Relaxed point defects in AlGa4N5 (I-4m2)

Each is one defect in a periodic cell, named by the atoms that it adds and removes. Nearby atoms may have rearranged, and its site needn't be the most stable one. Unless it was free, the lattice is the bulk crystal's, which may come from another functional.

One interstitial Al atom (Al10Ga36N45, charge +2, atomic moments summing to 0.7 μB), relaxed in r2SCAN+rVV10:
91
Lattice="9.474 0 0 0 9.474 0 4.737 4.737 11.1456" pbc="T T T"
N 3.148 1.588 1.003
N 6.313 1.573 1.042
N 9.459 1.573 1.041
N 3.147 4.731 1.003
N 6.313 4.744 1.043
N 9.458 4.744 1.042
N 3.145 7.896 1.015
N 6.272 7.896 0.984
N 9.495 7.896 0.985
Ga 7.884 7.898 1.938
Ga 1.589 1.605 2.14
Ga 4.708 1.607 2.139
Ga 1.589 4.711 2.139
Ga 4.708 4.712 2.138
Ga 4.71 7.897 2.147
Ga 7.887 1.597 2.161
Ga 7.886 4.72 2.162
Ga 1.582 7.897 2.15
N 1.575 3.158 3.302
N 4.729 3.159 3.302
N 7.887 3.158 3.32
N 1.612 6.304 3.263
N 4.688 6.305 3.262
N 1.613 9.488 3.264
N 4.689 9.487 3.262
N 7.887 6.39 3.363
N 7.887 9.404 3.362
Ga 3.152 3.156 4.433
Ga 6.298 3.155 4.434
Ga 9.478 3.157 4.43
Ga 6.134 6.141 4.434
Ga 9.64 6.142 4.434
Ga 3.151 6.301 4.436
Al 7.886 7.897 4.435
Ga 3.152 9.485 4.435
Ga 6.135 9.646 4.435
Ga 9.64 9.646 4.434
N 3.15 7.893 5.545
N 6.377 7.894 5.503
N 9.395 7.894 5.504
N 3.149 4.732 5.566
N 6.296 4.695 5.605
N 9.476 4.695 5.603
N 3.149 11.053 5.565
N 6.297 11.091 5.606
N 9.477 11.092 5.602
Ga 4.703 4.715 6.729
Ga 7.887 4.722 6.72
Ga 11.068 4.716 6.728
Ga 4.711 7.893 6.705
Ga 11.063 7.893 6.705
Ga 4.702 11.069 6.726
Ga 7.888 11.062 6.719
Ga 11.069 11.069 6.726
Ga 7.887 7.892 6.929
N 4.736 6.319 7.811
N 11.037 6.319 7.811
N 4.734 9.466 7.811
N 11.037 9.466 7.811
N 7.887 12.628 7.836
N 11.052 12.628 7.849
N 7.885 6.279 7.87
N 7.885 9.505 7.87
N 4.719 12.628 7.851
Ga 12.624 6.325 8.95
Ga 6.286 6.304 8.981
Ga 9.485 6.305 8.98
Ga 6.285 9.48 8.981
Ga 9.485 9.48 8.979
Ga 12.623 9.465 8.951
Ga 6.308 12.628 8.962
Ga 9.466 12.629 8.962
Ga 12.622 12.63 8.979
N 6.307 4.732 10.096
N 9.462 4.734 10.095
N 12.622 4.747 10.095
N 6.295 7.892 10.098
N 9.476 7.893 10.099
N 12.623 7.894 10.095
N 12.622 11.04 10.098
N 6.307 11.051 10.097
N 9.463 11.051 10.096
Al 7.885 4.74 11.125
Al 4.736 4.756 11.108
Al 11.033 4.757 11.108
Al 7.885 7.896 11.112
Al 11.053 7.896 11.137
Al 14.193 7.896 11.136
Al 4.736 11.035 11.11
Al 11.033 11.035 11.109
Al 7.885 11.053 11.125

N in place of one Ga atom (Al9Ga35N46, charge +2), loosely relaxed in r2SCAN+rVV10:
90
Lattice="9.474 0 0 0 9.474 0 4.737 4.737 11.1456" pbc="T T T"
Al 3.147 3.145 0.027
Al 6.328 3.145 0.027
Al 3.146 6.329 0.027
Al 6.328 6.328 0.027
Al 3.147 9.474 0.006
Al 6.324 9.474 0.005
N 9.472 1.565 1.025
N 3.158 4.737 1.05
N 6.322 4.737 1.05
N 9.477 4.738 1.036
N 9.472 7.91 1.024
N 3.121 1.548 1.104
N 6.348 1.548 1.104
N 3.122 7.926 1.104
N 6.348 7.926 1.104
Ga 1.514 1.591 2.211
Ga 4.734 1.577 2.206
Ga 7.954 1.591 2.211
Ga 1.582 4.738 2.173
Ga 4.74 4.737 2.183
Ga 7.899 4.738 2.172
Ga 1.514 7.883 2.21
Ga 4.735 7.895 2.206
Ga 7.955 7.883 2.211
N 1.585 3.159 3.318
N 4.738 3.159 3.316
N 7.893 3.159 3.319
N 1.585 6.316 3.318
N 4.738 6.314 3.316
N 7.892 6.316 3.319
N 4.737 9.474 3.346
N 8.21 9.474 3.538
N 10.741 9.474 3.539
Ga 9.476 3.135 4.386
Ga 3.169 3.168 4.442
Ga 6.307 3.168 4.442
Ga 3.169 6.302 4.441
Ga 6.306 6.301 4.441
Ga 9.476 6.335 4.386
N 9.473 9.471 4.44
Ga 3.136 9.473 4.502
Ga 6.337 9.473 4.501
N 9.475 8.21 5.34
N 9.475 10.736 5.34
N 9.474 4.735 5.538
N 3.161 4.735 5.568
N 6.314 4.735 5.568
N 3.159 7.887 5.566
N 6.316 7.887 5.564
N 3.159 11.058 5.567
N 6.316 11.058 5.567
Ga 4.737 4.737 6.698
Ga 7.896 4.734 6.675
Ga 11.052 4.734 6.674
Ga 4.738 7.894 6.711
Ga 7.884 7.953 6.67
Ga 11.064 7.953 6.67
Ga 7.883 10.987 6.671
Ga 11.065 10.986 6.671
Ga 4.738 11.053 6.712
N 4.738 6.317 7.819
N 7.93 6.346 7.765
N 11.019 6.346 7.764
N 4.737 9.473 7.833
N 7.913 9.47 7.846
N 11.036 9.469 7.846
N 4.738 12.63 7.819
N 7.931 12.596 7.764
N 11.017 12.595 7.763
Ga 6.331 6.33 8.932
Ga 12.618 6.33 8.929
Ga 6.332 12.619 8.93
Ga 12.617 12.618 8.927
Ga 9.476 6.322 8.955
Ga 6.316 9.472 8.975
Ga 9.475 9.474 9.018
Ga 12.632 9.472 8.975
Ga 9.475 12.624 8.955
N 6.335 4.737 10.064
N 9.472 4.736 10.104
N 12.609 4.736 10.061
N 6.325 7.886 10.103
N 9.474 7.87 10.141
N 12.624 7.885 10.102
N 6.326 11.062 10.101
N 9.474 11.077 10.141
N 12.623 11.063 10.1
Al 4.734 4.738 11.091
Al 4.737 7.896 11.129
Al 4.737 11.053 11.126

N in place of one Ga atom (Al9Ga35N46, charge -2), loosely relaxed in r2SCAN+rVV10:
90
Lattice="9.474 0 0 0 9.474 0 4.737 4.737 11.1456" pbc="T T T"
Al 6.339 6.335 0
N 3.133 1.594 1.03
N 6.303 1.604 1.016
N 9.459 1.571 1.044
N 6.326 4.742 1.037
N 9.474 4.728 1.042
N 3.141 7.896 1.041
N 9.48 7.891 1.043
N 3.139 4.735 1.095
N 6.353 7.926 1.065
Ga 1.573 1.575 2.181
Ga 4.718 1.589 2.157
Ga 7.878 1.577 2.175
Ga 1.571 4.732 2.198
Ga 4.739 4.736 2.169
Ga 7.896 4.731 2.179
Ga 1.588 7.895 2.18
Ga 4.735 7.895 2.152
Ga 7.91 7.901 2.194
N 1.568 3.152 3.32
N 4.744 3.161 3.302
N 7.894 3.155 3.311
N 1.574 6.313 3.315
N 4.743 6.312 3.292
N 7.902 6.307 3.31
N 1.574 9.474 3.319
N 4.739 9.482 3.294
N 7.901 9.481 3.32
Ga 3.163 3.15 4.433
Ga 6.314 3.136 4.444
Ga 3.166 6.314 4.427
Ga 6.312 6.299 4.427
Ga 9.478 6.306 4.448
Ga 3.164 9.474 4.445
Ga 6.313 9.464 4.444
Ga 9.469 3.133 4.455
Ga 9.477 9.469 4.463
N 3.175 7.876 5.54
N 6.303 7.864 5.536
N 3.181 11.065 5.549
N 3.165 4.733 5.556
N 6.322 4.721 5.566
N 9.475 4.722 5.569
N 9.479 7.872 5.558
N 6.329 11.045 5.568
N 9.482 11.047 5.577
Ga 4.739 4.726 6.696
Ga 7.902 4.7 6.711
Ga 11.06 4.728 6.698
Ga 4.739 7.906 6.699
Ga 7.895 7.875 6.685
Ga 11.059 7.94 6.718
Ga 4.747 11.025 6.708
Ga 7.926 10.981 6.744
Ga 11.063 11.007 6.733
N 7.77 9.394 7.742
N 4.74 6.306 7.818
N 7.892 6.29 7.821
N 11.062 6.313 7.808
N 4.748 9.464 7.842
N 11.154 9.468 7.754
N 4.745 12.624 7.827
N 7.907 12.6 7.835
N 11.063 12.635 7.821
Ga 9.485 6.337 8.929
Ga 12.631 6.324 8.95
Ga 12.591 9.483 8.925
Ga 6.314 6.308 8.959
Ga 6.362 9.449 8.971
Ga 6.328 12.606 8.965
Ga 9.494 12.584 8.982
Ga 12.633 12.621 8.959
N 8.94 9.21 9.528
N 6.313 4.725 10.098
N 12.637 4.74 10.098
N 9.478 4.775 10.093
N 6.268 7.862 10.11
N 9.422 7.9 10.122
N 12.626 7.895 10.097
N 6.317 11.042 10.11
N 12.656 11.057 10.112
N 9.519 11.215 10.261
Al 7.898 4.737 11.138
Al 11.052 4.744 11.134
Al 11.047 7.93 11.105
Al 14.188 7.887 11.138
Al 7.85 7.96 11.116
Al 4.75 11.046 11.139
Al 7.931 10.989 11.1
Al 4.738 14.205 11.142

N in place of one Ga atom (Al9Ga35N46, charge -4), loosely relaxed in r2SCAN+rVV10:
90
Lattice="9.474 0 0 0 9.474 0 4.737 4.737 11.1456" pbc="T T T"
Al 9.392 3.118 0.009
Al 3.021 3.178 0.014
Al 6.399 6.397 0.001
N 6.296 1.617 1.032
N 9.479 4.712 1.047
N 6.325 4.791 1.048
N 3.179 7.899 1.045
N 9.519 7.868 1.041
N 9.43 1.541 1.074
N 3.095 1.556 1.056
N 6.409 7.969 1.107
N 3.117 4.695 1.184
Ga 4.743 7.899 2.125
Ga 1.55 1.558 2.202
Ga 4.698 1.587 2.153
Ga 7.854 1.574 2.195
Ga 1.57 4.743 2.222
Ga 4.719 4.746 2.168
Ga 7.901 4.754 2.166
Ga 1.65 7.887 2.159
Ga 7.956 7.92 2.211
N 1.559 3.148 3.332
N 4.726 3.169 3.287
N 7.892 3.178 3.303
N 1.577 6.323 3.33
N 4.747 6.319 3.285
N 7.92 6.316 3.315
N 1.577 9.465 3.337
N 4.747 9.485 3.303
N 7.914 9.492 3.353
Ga 3.161 3.137 4.439
Ga 6.289 3.175 4.407
Ga 9.469 3.165 4.449
Ga 3.179 6.323 4.424
Ga 6.306 6.306 4.403
Ga 9.492 6.33 4.45
Ga 3.175 9.471 4.45
Ga 6.313 9.477 4.471
Ga 9.49 9.487 4.482
N 3.174 4.733 5.547
N 6.275 7.838 5.499
N 6.286 11.117 5.5
N 6.324 4.74 5.551
N 9.48 4.749 5.569
N 3.173 7.877 5.552
N 9.496 7.883 5.554
N 3.183 11.056 5.569
N 9.504 11.089 5.556
Ga 7.89 7.907 6.645
Ga 4.747 4.7 6.693
Ga 7.897 4.751 6.705
Ga 11.072 4.757 6.693
Ga 4.752 7.898 6.71
Ga 11.058 7.957 6.732
Ga 4.78 10.982 6.727
Ga 7.905 11.081 6.659
Ga 11.056 11.02 6.751
N 7.578 9.496 7.41
N 4.711 6.275 7.809
N 7.865 6.335 7.811
N 11.039 6.33 7.814
N 11.12 9.482 7.79
N 4.778 12.602 7.83
N 7.932 12.655 7.811
N 11.102 12.668 7.8
N 4.761 9.425 7.872
Ga 12.605 9.479 8.934
Ga 6.281 6.257 8.961
Ga 12.608 6.329 8.958
Ga 9.442 6.426 8.961
Ga 6.583 9.311 8.961
Ga 6.378 12.54 8.976
Ga 12.66 12.616 8.958
Ga 9.526 12.677 8.968
N 8.486 9.035 9.848
N 6.317 4.674 10.095
N 12.64 4.738 10.101
N 9.48 4.845 10.086
N 6.15 7.741 10.133
N 12.572 7.892 10.118
N 6.407 10.959 10.076
N 12.727 11.061 10.118
N 9.381 7.892 10.202
N 9.661 11.417 10.25
Al 8.153 10.627 10.836
Al 11.044 4.756 11.136
Al 10.988 7.97 11.125
Al 4.847 11.013 11.113
Al 4.746 14.185 11.144
Al 7.908 14.177 11.142

N in place of one Ga atom (Al9Ga35N46, charge +1, atomic moments summing to 0.8 μB), loosely relaxed in r2SCAN+rVV10:
90
Lattice="9.474 0 0 0 9.474 0 4.737 4.737 11.1456" pbc="T T T"
Al 3.139 3.142 0.028
Al 0.004 3.151 0.002
Al 6.308 3.154 0.002
Al 0.005 6.323 0.001
Al 3.139 6.33 0.027
Al 6.309 6.318 0.001
Al 3.125 9.473 0.007
N 6.275 1.578 1.027
N 9.46 1.566 1.045
N 6.321 4.736 1.041
N 9.484 4.738 1.043
N 6.275 7.895 1.025
N 9.461 7.909 1.043
N 3.089 1.549 1.1
N 3.156 4.736 1.052
N 3.09 7.922 1.099
Ga 1.495 1.568 2.248
Ga 4.712 1.573 2.189
Ga 7.862 1.559 2.173
Ga 1.584 4.735 2.188
Ga 4.744 4.735 2.182
Ga 7.901 4.737 2.18
Ga 1.495 7.902 2.247
Ga 4.712 7.897 2.187
Ga 7.862 7.915 2.17
N 7.776 9.473 3.234
N 7.899 3.146 3.308
N 1.595 3.154 3.333
N 4.738 3.156 3.311
N 1.595 6.318 3.332
N 4.739 6.316 3.311
N 7.899 6.329 3.306
N 4.662 9.472 3.322
N 10.821 9.472 3.638
Ga 9.479 3.103 4.391
Ga 6.317 3.154 4.431
Ga 6.317 6.314 4.43
Ga 9.479 6.366 4.392
Ga 6.302 9.472 4.41
Ga 3.181 3.161 4.455
Ga 3.181 6.311 4.454
Ga 3.161 9.472 4.521
N 9.71 9.472 4.622
N 9.588 8.221 5.419
N 9.588 10.722 5.418
N 9.48 4.735 5.533
N 6.331 7.9 5.55
N 3.167 4.736 5.576
N 6.315 4.735 5.555
N 3.195 7.883 5.594
N 6.331 11.043 5.551
N 3.195 11.062 5.593
Ga 7.912 7.968 6.636
Ga 7.912 10.975 6.637
Ga 4.749 4.738 6.699
Ga 7.898 4.733 6.664
Ga 11.055 4.735 6.68
Ga 4.778 7.894 6.715
Ga 11.116 7.939 6.72
Ga 11.115 11.006 6.719
Ga 4.777 11.054 6.714
N 7.932 6.353 7.748
N 7.932 12.589 7.749
N 4.747 6.315 7.825
N 11.037 6.331 7.794
N 4.757 9.474 7.837
N 7.916 9.471 7.83
N 4.746 12.634 7.825
N 11.037 12.613 7.794
N 11.072 9.472 7.878
Ga 6.34 6.33 8.929
Ga 9.467 6.323 8.949
Ga 12.635 6.323 8.948
Ga 6.339 12.619 8.929
Ga 9.467 12.623 8.95
Ga 12.634 12.629 8.949
Ga 6.332 9.473 8.973
Ga 9.47 9.473 8.993
Ga 12.665 9.473 8.992
N 6.32 4.738 10.062
N 9.439 4.737 10.087
N 12.61 4.739 10.083
N 6.322 7.888 10.101
N 9.455 7.883 10.118
N 12.633 7.886 10.111
N 6.322 11.06 10.099
N 9.455 11.063 10.118
N 12.633 11.064 10.109
Al 4.729 4.739 11.12
Al 11.026 4.737 11.133

N in place of one Ga atom (Al9Ga35N46, charge -1, atomic moments summing to 0.7 μB), loosely relaxed in r2SCAN+rVV10:
90
Lattice="9.474 0 0 0 9.474 0 4.737 4.737 11.1456" pbc="T T T"
Al 9.407 3.143 0.002
Al 0.007 6.312 0.004
Al 9.47 9.464 -0.001
N 3.145 1.599 1.017
N 9.448 1.568 1.042
N 6.274 1.655 0.969
N 9.464 4.725 1.044
N 6.307 4.765 1.02
N 3.158 7.896 1.041
N 9.483 7.891 1.046
N 3.157 4.726 1.066
N 6.357 7.951 1.06
Ga 1.568 1.578 2.172
Ga 4.728 1.597 2.159
Ga 7.857 1.594 2.156
Ga 1.575 4.732 2.186
Ga 4.745 4.739 2.182
Ga 7.878 4.733 2.177
Ga 1.597 7.895 2.174
Ga 4.752 7.904 2.158
Ga 7.911 7.907 2.191
N 1.574 3.148 3.318
N 4.765 3.153 3.322
N 7.893 3.151 3.315
N 1.582 6.312 3.309
N 4.762 6.324 3.308
N 7.901 6.313 3.312
N 1.59 9.478 3.313
N 4.766 9.493 3.307
N 7.903 9.495 3.311
Ga 3.169 3.152 4.431
Ga 3.172 6.318 4.424
Ga 9.482 6.299 4.439
Ga 3.178 9.482 4.439
Ga 9.485 9.469 4.446
Ga 6.338 3.114 4.475
Ga 9.472 3.124 4.454
Ga 6.331 6.307 4.452
Ga 6.34 9.467 4.459
N 3.17 4.736 5.546
N 3.19 7.886 5.537
N 6.319 4.713 5.57
N 9.473 4.714 5.564
N 6.356 7.89 5.6
N 9.49 7.876 5.56
N 9.497 11.026 5.598
N 3.203 11.066 5.555
N 6.401 11.004 5.653
Ga 4.734 4.724 6.693
Ga 7.896 4.663 6.694
Ga 11.068 4.727 6.678
Ga 7.95 7.817 6.723
Ga 4.741 7.895 6.698
Ga 11.08 7.945 6.712
Ga 4.761 11.042 6.712
Ga 11.093 11.014 6.738
Ga 8.008 10.963 6.834
N 7.863 6.238 7.814
N 4.726 6.305 7.814
N 11.059 6.311 7.787
N 4.753 9.465 7.826
N 11.113 9.471 7.776
N 4.755 12.629 7.832
N 11.079 12.647 7.809
N 7.921 12.588 7.861
N 7.991 9.267 8.069
Ga 9.468 6.308 8.874
Ga 12.617 6.323 8.943
Ga 12.577 9.494 8.925
Ga 6.289 6.282 8.959
Ga 6.248 9.437 9.019
Ga 6.328 12.606 8.976
Ga 9.525 12.624 8.984
Ga 12.638 12.629 8.958
N 8.591 9.151 9.412
N 9.331 7.982 9.905
N 6.314 4.717 10.108
N 12.638 4.747 10.094
N 9.48 4.808 10.084
N 6.224 7.841 10.115
N 12.592 7.904 10.08
N 6.318 11.032 10.114
N 12.662 11.062 10.106
N 9.534 11.241 10.208
Al 10.986 7.994 11.042
Al 7.906 4.734 11.133
Al 11.051 4.767 11.124
Al 7.811 7.938 11.113
Al 7.961 11.005 11.08
Al 11.069 11.102 11.129

N in place of one Ga atom (Al9Ga35N46, charge -3, atomic moments summing to 0.7 μB), loosely relaxed in r2SCAN+rVV10:
90
Lattice="9.474 0 0 0 9.474 0 4.737 4.737 11.1456" pbc="T T T"
Al 3.011 3.135 0
Al 9.397 3.124 0.007
N 3.108 1.538 1.047
N 6.294 1.628 1.021
N 9.478 4.714 1.044
N 6.329 4.793 1.045
N 3.176 7.846 1.012
N 9.509 7.874 1.041
N 9.437 1.548 1.063
N 3.137 4.675 1.13
N 6.402 7.969 1.099
Ga 4.745 7.886 2.12
Ga 1.552 1.554 2.196
Ga 4.707 1.583 2.157
Ga 7.859 1.58 2.187
Ga 1.578 4.732 2.2
Ga 4.732 4.737 2.172
Ga 7.9 4.752 2.176
Ga 1.641 7.873 2.15
Ga 7.948 7.921 2.208
N 1.564 3.144 3.323
N 4.739 3.159 3.302
N 7.894 3.171 3.309
N 1.579 6.31 3.317
N 4.751 6.316 3.289
N 7.918 6.32 3.316
N 1.58 9.454 3.321
N 4.742 9.475 3.292
N 7.912 9.496 3.342
Ga 3.159 3.141 4.436
Ga 6.308 3.15 4.432
Ga 3.174 6.319 4.419
Ga 6.315 6.312 4.418
Ga 9.491 6.329 4.449
Ga 3.169 9.468 4.442
Ga 6.311 9.472 4.446
Ga 9.471 3.155 4.453
Ga 9.491 9.485 4.472
N 3.166 4.736 5.543
N 3.166 7.875 5.544
N 6.292 7.867 5.527
N 6.317 11.07 5.545
N 6.318 4.735 5.553
N 9.476 4.746 5.566
N 9.483 7.888 5.559
N 3.18 11.055 5.556
N 9.494 11.074 5.568
Ga 4.737 4.706 6.687
Ga 7.895 4.741 6.701
Ga 11.065 4.761 6.689
Ga 4.733 7.896 6.698
Ga 7.888 7.92 6.676
Ga 11.051 7.962 6.73
Ga 4.758 11.001 6.712
Ga 7.921 11.034 6.717
Ga 11.058 11.021 6.747
N 7.77 9.464 7.658
N 4.704 6.284 7.802
N 7.854 6.327 7.81
N 11.028 6.337 7.817
N 4.757 9.438 7.848
N 11.126 9.484 7.787
N 4.77 12.608 7.822
N 7.925 12.648 7.815
N 11.1 12.671 7.791
Ga 6.272 6.259 8.95
Ga 9.429 6.402 8.945
Ga 12.598 9.488 8.932
Ga 12.603 6.328 8.952
Ga 6.434 9.356 8.965
Ga 6.363 12.556 8.967
Ga 12.651 12.622 8.952
Ga 9.529 12.681 8.955
N 8.55 9.049 9.877
N 6.312 4.682 10.093
N 12.638 4.742 10.096
N 9.478 4.846 10.085
N 6.163 7.766 10.116
N 12.588 7.897 10.103
N 6.384 10.975 10.084
N 12.722 11.064 10.11
N 9.407 7.921 10.171
N 9.659 11.407 10.226
Al 8.117 10.76 10.897
Al 11.045 4.759 11.131
Al 11.024 7.981 11.123
Al 4.823 11.026 11.124
Al 11.131 11.136 11.137
Al 4.741 14.188 11.142
Al 7.907 14.16 11.129

N in place of one Al atom (Al8Ga36N46, charge +2), loosely relaxed in r2SCAN+rVV10:
90
Lattice="9.474 0 0 0 9.474 0 4.737 4.737 11.1456" pbc="T T T"
Al 6.309 6.309 -0.001
Al 3.145 9.474 0.058
Al 6.328 9.474 0.057
N 9.475 1.296 0.864
N 9.475 8.176 0.868
N 3.155 1.581 1.037
N 6.321 1.581 1.037
N 3.16 4.737 1.035
N 6.319 4.737 1.035
N 9.475 4.738 1.005
N 3.155 7.894 1.036
N 6.321 7.894 1.036
Ga 1.595 1.521 2.167
Ga 7.88 1.52 2.168
Ga 4.739 1.581 2.193
Ga 1.579 4.74 2.157
Ga 4.74 4.739 2.177
Ga 7.898 4.74 2.158
Ga 4.739 7.896 2.192
Ga 1.595 7.959 2.168
Ga 7.88 7.959 2.169
N 1.546 3.131 3.253
N 7.927 3.131 3.254
N 4.737 3.159 3.303
N 1.546 6.35 3.254
N 4.737 6.319 3.304
N 7.929 6.35 3.255
N 1.566 9.478 3.339
N 4.737 9.476 3.319
N 7.909 9.477 3.34
Ga 3.144 3.15 4.414
Ga 6.328 3.148 4.415
Ga 9.473 3.15 4.438
Ga 3.144 6.327 4.414
Ga 6.33 6.327 4.414
Ga 9.475 6.323 4.441
Ga 3.159 9.476 4.462
Ga 6.314 9.475 4.462
Ga 9.475 9.472 4.5
N 3.136 4.739 5.535
N 6.337 4.738 5.534
N 9.474 4.736 5.572
N 3.147 7.887 5.57
N 6.325 7.886 5.571
N 9.473 7.873 5.61
N 3.146 11.065 5.571
N 6.325 11.064 5.572
N 9.472 11.074 5.608
Ga 4.738 4.736 6.643
Ga 7.886 4.735 6.703
Ga 11.06 4.737 6.704
Ga 4.735 7.897 6.68
Ga 7.883 7.88 6.73
Ga 11.063 7.882 6.729
Ga 4.735 11.052 6.68
Ga 7.883 11.066 6.729
Ga 11.061 11.066 6.728
N 4.735 6.303 7.802
N 4.736 9.474 7.824
N 7.893 9.473 7.839
N 11.053 9.474 7.84
N 4.734 12.644 7.804
N 7.862 6.281 7.889
N 11.081 6.283 7.888
N 7.862 12.664 7.889
N 11.081 12.663 7.889
Ga 12.631 9.473 8.95
Ga 6.252 6.33 8.974
Ga 9.471 6.312 8.985
Ga 12.691 6.33 8.973
Ga 6.316 9.473 8.95
Ga 9.473 9.471 8.967
Ga 6.252 12.616 8.976
Ga 9.471 12.631 8.985
Ga 12.691 12.616 8.975
N 9.473 4.735 10.138
N 6.318 7.889 10.106
N 9.474 7.893 10.108
N 12.63 7.89 10.106
N 6.318 11.056 10.106
N 9.474 11.051 10.108
N 12.63 11.056 10.106
N 6.031 4.738 10.278
N 12.914 4.738 10.276
N 4.736 4.741 11.143
Al 4.737 7.883 11.085
Al 7.902 7.902 11.144
Al 11.046 7.901 11.144
Al 7.902 11.046 11.144
Al 4.737 11.067 11.085

N in place of one Al atom (Al8Ga36N46, charge -2), loosely relaxed in r2SCAN+rVV10:
90
Lattice="9.474 0 0 0 9.474 0 4.737 4.737 11.1456" pbc="T T T"
Al 6.326 3.128 0.009
Al 0.018 3.18 0.015
Al 6.374 9.421 0.069
N 3.154 4.764 1.036
N 9.451 4.825 0.993
N 3.143 7.928 1.02
N 9.313 7.928 0.979
N 3.208 1.62 1.061
N 6.339 1.557 1.063
N 9.488 1.752 1.116
N 6.296 4.712 1.051
N 6.261 7.841 1.073
Ga 1.561 1.623 2.125
Ga 1.544 4.783 2.143
Ga 1.503 8.017 2.064
Ga 4.759 1.593 2.2
Ga 7.965 1.6 2.159
Ga 4.721 4.734 2.188
Ga 7.903 4.75 2.163
Ga 4.685 7.89 2.194
Ga 7.829 7.909 2.196
N 1.548 6.4 3.245
N 1.598 3.221 3.317
N 4.745 3.169 3.336
N 7.885 3.194 3.335
N 4.72 6.315 3.324
N 7.879 6.329 3.321
N 1.585 9.521 3.292
N 4.732 9.474 3.321
N 7.88 9.487 3.321
Ga 3.153 3.178 4.444
Ga 9.483 3.183 4.426
Ga 3.119 6.333 4.414
Ga 9.474 6.332 4.422
Ga 3.143 9.482 4.434
Ga 6.31 9.491 4.447
Ga 9.483 9.487 4.412
Ga 6.325 3.182 4.459
Ga 6.304 6.321 4.455
N 9.509 7.909 5.549
N 9.465 11.06 5.541
N 3.156 4.763 5.568
N 6.313 4.756 5.592
N 9.488 4.763 5.568
N 3.165 7.896 5.569
N 6.317 7.908 5.574
N 3.152 11.059 5.567
N 6.303 11.064 5.573
Ga 4.733 4.742 6.719
Ga 11.06 4.727 6.713
Ga 7.902 4.752 6.729
Ga 11.072 7.842 6.718
Ga 4.74 7.882 6.716
Ga 7.927 7.929 6.671
Ga 11.03 11.028 6.676
Ga 4.732 11.064 6.71
Ga 7.891 11.09 6.699
N 7.981 6.38 7.772
N 11.027 9.44 7.8
N 4.723 9.472 7.826
N 7.892 9.497 7.808
N 4.693 12.635 7.828
N 7.864 12.636 7.818
N 11.009 12.599 7.797
N 4.776 6.311 7.855
N 11.146 6.269 7.892
Ga 12.597 9.383 8.939
Ga 12.576 12.512 8.941
Ga 9.512 6.301 8.972
Ga 6.397 6.363 8.965
Ga 6.317 9.519 8.957
Ga 9.46 9.474 8.955
Ga 9.429 12.652 8.958
Ga 12.761 6.192 9.102
Ga 6.205 12.765 9.098
N 6.724 4.855 9.911
N 9.616 4.737 10.116
N 12.638 7.848 10.115
N 9.486 7.899 10.104
N 6.333 7.957 10.092
N 12.511 10.931 10.054
N 6.289 11.077 10.096
N 9.431 11.055 10.094
N 12.708 4.479 10.243
N 13.937 13.21 10.712
Al 14.114 11.133 11.029
Al 7.986 4.793 11.128
Al 7.898 7.912 11.142
Al 10.998 11.016 11.14
Al 7.852 11.079 11.129

N in place of one Al atom (Al8Ga36N46, charge +1, atomic moments summing to 0.7 μB), loosely relaxed in r2SCAN+rVV10:
90
Lattice="9.474 0 0 0 9.474 0 4.737 4.737 11.1456" pbc="T T T"
Al 3.139 0.022 0.047
Al 3.153 6.326 0.005
Al 6.32 6.318 0.001
Al 9.466 6.252 0
Al 6.34 9.477 0.011
N 9.531 1.395 0.788
N 3.166 1.603 1.03
N 6.331 1.583 1.02
N 3.157 4.748 1.038
N 6.32 4.738 1.034
N 9.478 4.652 1.029
N 3.138 7.911 1.039
N 6.321 7.902 1.037
N 9.473 7.666 1.194
Ga 7.906 1.505 2.128
Ga 1.615 1.533 2.166
Ga 4.755 1.591 2.177
Ga 1.579 4.723 2.177
Ga 4.741 4.746 2.175
Ga 7.898 4.711 2.171
Ga 1.583 7.87 2.211
Ga 4.737 7.902 2.178
Ga 7.881 7.867 2.2
N 1.558 3.116 3.273
N 7.926 3.097 3.256
N 4.74 3.164 3.303
N 1.581 6.281 3.332
N 4.732 6.324 3.307
N 7.884 6.274 3.323
N 1.567 9.467 3.312
N 4.739 9.486 3.306
N 7.908 9.459 3.303
Ga 3.152 3.15 4.424
Ga 6.332 3.145 4.415
Ga 9.471 3.139 4.438
Ga 3.157 6.306 4.446
Ga 6.308 6.306 4.442
Ga 9.466 6.295 4.447
Ga 3.159 9.482 4.444
Ga 6.321 9.482 4.44
Ga 9.469 9.473 4.464
N 3.147 4.722 5.565
N 6.319 4.72 5.559
N 9.461 4.713 5.582
N 3.151 7.898 5.563
N 6.321 7.897 5.561
N 9.467 7.881 5.577
N 3.153 11.062 5.572
N 6.324 11.063 5.57
N 9.468 11.062 5.599
Ga 4.733 4.734 6.68
Ga 7.879 4.735 6.712
Ga 11.048 4.73 6.707
Ga 4.735 7.92 6.677
Ga 7.889 7.902 6.706
Ga 11.05 7.898 6.701
Ga 4.739 11.07 6.692
Ga 7.883 11.084 6.73
Ga 11.058 11.07 6.721
N 4.734 6.33 7.794
N 11.049 6.312 7.836
N 4.741 9.492 7.821
N 7.903 9.489 7.829
N 11.053 9.479 7.829
N 4.73 12.65 7.833
N 7.877 6.31 7.855
N 7.847 12.67 7.905
N 11.062 12.65 7.877
Ga 12.648 6.339 8.938
Ga 6.279 6.388 8.937
Ga 6.325 9.516 8.941
Ga 12.632 9.492 8.943
Ga 9.473 6.324 8.97
Ga 9.479 9.486 8.963
Ga 9.465 12.638 8.989
Ga 6.238 12.656 9.02
Ga 12.666 12.65 9.001
N 9.451 4.749 10.129
N 12.728 4.796 10.125
N 6.338 7.938 10.08
N 9.482 7.904 10.102
N 12.634 7.906 10.083
N 6.303 11.072 10.122
N 9.471 11.057 10.118
N 12.638 11.054 10.11
N 6.075 4.865 10.247
N 4.881 4.947 11.122
Al 4.752 7.894 11.056
Al 7.908 7.922 11.135
Al 11.061 7.906 11.133
